Relaxed structures from a DFT study of gaseous MoCl2(CO); name: carbonyldichloromolybdenum

They can include metastable forms and fragments. An ion may have rearranged or come apart. Learned potentials proposed many of the starting structures.

The neutral form of MoCl2(CO) (1 C, 2 Cl, 1 Mo and 1 O atoms, quintet), relaxed in ωB97X-D3(BJ):
5
pbc="F F F"
Mo 0.295 -0.235 0.642
Cl 1.597 -2.107 0.315
Cl -0.409 1.221 2.282
C -0.519 0.387 -1.128
O -0.963 0.734 -2.11

The cation of MoCl2(CO) (1 C, 2 Cl, 1 Mo and 1 O atoms, charge +1, quartet), relaxed in ωB97X-D3(BJ):
5
pbc="F F F"
Mo 0.781 0.115 0.633
Cl 1.147 -2.037 0.45
Cl -0.629 0.917 2.104
C -0.332 0.439 -1.139
O -0.967 0.567 -2.048

The anion of MoCl2(CO) (1 C, 2 Cl, 1 Mo and 1 O atoms, charge -1, quartet), relaxed in ωB97X-D3(BJ):
5
pbc="F F F"
Mo 0.25 -0.192 0.594
Cl 1.596 -2.132 0.309
Cl -0.496 1.279 2.307
C -0.456 0.354 -1.086
O -0.894 0.691 -2.123
